Relaxed point defects in C12Al14SiBe (Cm)

Each is one defect in a periodic cell, named by the atoms that it adds and removes. Nearby atoms may have rearranged, and its site needn't be the most stable one. Unless it was free, the lattice is the bulk crystal's, which may come from another functional.

One interstitial H atom (Al42Be3C36HSi3, charge +1), loosely relaxed in r2SCAN:
85
Lattice="-3.7916 3.2891 -8.3063 1.9067 -6.5782 -8.3098 -5.6984 -9.8673 0.0036" pbc="T T T"
Al -6.608 -11.524 -15.632
Al -3.796 -6.595 -15.639
C -6.65 -11.572 -13.685
C -6.668 -8.152 -13.682
C -3.795 -6.601 -13.723
C -0.974 -4.856 -13.671
C -3.711 -3.297 -13.719
Al -1.913 -6.583 -13.35
Al -4.658 -11.478 -13.314
Al -7.604 -9.858 -13.345
Al -4.698 -8.271 -13.3
Al -4.722 -4.958 -13.331
Si -1.907 -3.273 -13.309
Be -4.015 -3.357 -11.654
Al -6.533 -11.442 -11.533
Al -6.617 -8.228 -11.505
Al -3.802 -6.595 -11.532
Al -0.936 -4.953 -11.523
Be -3.792 -9.859 -11.433
C -1.926 -3.221 -11.27
C -4.651 -11.441 -11.223
C -7.585 -9.873 -11.204
C -4.696 -8.292 -11.223
C -1.9 -6.568 -11.201
C -4.718 -4.904 -11.242
H -2.779 -2.501 -11.085
Al -1.919 -9.865 -9.369
Al -7.622 -6.581 -9.363
Al -4.71 -14.817 -9.309
Al -4.69 -11.496 -9.322
Al -7.599 -9.866 -9.291
Al -4.71 -8.234 -9.326
Al -1.901 -6.584 -9.287
Al -4.706 -4.921 -9.338
Al -1.864 -3.313 -9.272
Al -4.711 -1.662 -9.323
C -3.774 -13.155 -8.291
C -6.635 -11.524 -8.336
C -3.765 -9.867 -8.326
C -6.649 -8.217 -8.336
C -0.943 -8.226 -8.324
C -9.472 -6.577 -8.294
C -3.782 -6.576 -8.301
C -6.642 -4.943 -8.345
C -0.938 -4.932 -8.315
C -3.753 -3.292 -8.338
C -3.777 -0.004 -8.295
Al -5.668 -9.869 -7.376
Al -5.666 -3.293 -7.386
Al -2.827 -11.482 -7.314
Al -2.845 -8.253 -7.32
Al -5.701 -6.581 -7.326
Al 0.021 -6.585 -7.346
Al -2.855 -4.918 -7.309
Al 0.023 -3.273 -7.311
Al -2.837 -1.665 -7.31
Al -2.828 1.666 -7.315
C -5.613 -9.865 -5.475
C -5.596 -3.289 -5.489
C -2.887 -8.299 -5.383
C -5.701 -6.586 -5.406
C -2.878 -4.859 -5.375
C -0.001 -3.278 -5.401
C -2.87 -1.709 -5.372
Al -6.598 -8.253 -4.985
Al -3.812 -6.578 -5.037
Al -0.918 -4.931 -5.019
Al -0.904 -1.602 -4.989
Si -3.851 -9.871 -4.94
Si -3.838 -3.279 -4.937
Al -2.841 -8.223 -3.206
Al -5.696 -6.579 -3.215
Al -2.825 -4.942 -3.203
Al -0.003 -3.279 -3.226
Al -2.819 -1.625 -3.194
Be -5.731 -9.865 -3.128
C -3.875 -9.868 -2.986
C -3.847 -3.279 -2.986
C -6.629 -8.263 -2.902
C -3.791 -6.579 -2.902
C -0.888 -5.005 -2.928
C -0.904 -1.58 -2.908
Al -3.806 -6.577 -0.993
Al -0.92 -1.63 -1.007
C -2.849 -4.928 -0.043

One interstitial H atom (Al42Be3C36HSi3, charge -1), relaxed in r2SCAN:
85
Lattice="-3.7916 3.2891 -8.3063 1.9067 -6.5782 -8.3098 -5.6984 -9.8673 0.0036" pbc="T T T"
Al -6.648 -11.55 -15.622
Al -3.811 -6.579 -15.643
C -3.673 -3.29 -13.756
C -6.664 -11.579 -13.679
C -6.674 -8.158 -13.679
C -3.808 -6.578 -13.72
C -0.963 -4.866 -13.687
Al -1.914 -6.576 -13.35
Al -4.695 -11.478 -13.297
Al -7.612 -9.87 -13.343
Al -4.7 -8.26 -13.3
Al -4.698 -4.894 -13.283
Si -1.92 -3.289 -13.24
Al -6.616 -11.501 -11.499
Al -6.616 -8.238 -11.5
Al -3.808 -6.58 -11.525
Al -0.912 -4.941 -11.506
Be -3.806 -3.288 -11.452
Be -3.813 -9.869 -11.437
C -1.945 -3.287 -11.293
C -4.696 -11.451 -11.219
C -7.593 -9.868 -11.195
C -4.697 -8.29 -11.226
C -1.895 -6.576 -11.233
C -4.697 -4.868 -11.22
Al -1.939 -9.856 -9.361
Al -7.634 -6.583 -9.358
Al -1.934 -3.295 -9.362
Al -4.724 -14.829 -9.316
Al -4.713 -11.498 -9.317
Al -7.611 -9.869 -9.28
Al -4.706 -8.237 -9.321
Al -1.914 -6.578 -9.338
Al -4.705 -4.921 -9.319
Al -4.713 -1.662 -9.314
C -0.934 -8.27 -8.421
C -3.841 -6.581 -8.376
C -0.933 -4.884 -8.421
C -3.787 -13.154 -8.289
C -3.773 -9.863 -8.324
C -6.658 -8.22 -8.335
C -9.479 -6.579 -8.316
C -6.661 -4.945 -8.334
C -3.772 -3.298 -8.323
C -0.954 -1.648 -8.338
C -3.787 -0.005 -8.291
Al -5.661 -9.862 -7.38
Al -5.663 -3.303 -7.38
Al -2.844 -11.467 -7.315
Al -2.758 -8.093 -7.287
Al -5.711 -6.581 -7.333
Al -0.159 -6.577 -7.341
Al -2.756 -5.059 -7.286
Al -0.016 -3.292 -7.335
Al -2.842 -1.695 -7.316
Al -2.854 1.678 -7.318
H -1.892 -6.572 -6.88
C -5.608 -9.875 -5.478
C -5.612 -3.291 -5.479
C -2.891 -8.309 -5.352
C -5.709 -6.58 -5.406
C -0.013 -3.293 -5.409
C -2.881 -1.715 -5.375
C -2.891 -4.848 -5.349
Al -6.598 -8.263 -4.988
Al -3.819 -6.578 -5.016
Al -0.906 -4.972 -4.973
Al -0.908 -1.612 -4.99
Si -3.846 -9.872 -4.932
Si -3.85 -3.287 -4.931
Al -2.827 -8.216 -3.193
Al -5.71 -6.583 -3.208
Al -2.83 -4.939 -3.19
Al -0.01 -3.287 -3.209
Al -2.825 -1.638 -3.196
Be -5.716 -9.871 -3.128
C -3.859 -9.874 -2.98
C -3.866 -3.284 -2.982
C -6.597 -8.292 -2.913
C -3.802 -6.578 -2.883
C -0.906 -4.992 -2.906
C -0.904 -1.579 -2.916
Al -3.818 -6.579 -0.971
Al -0.933 -1.618 -1.009
C -2.862 -4.931 -0.028
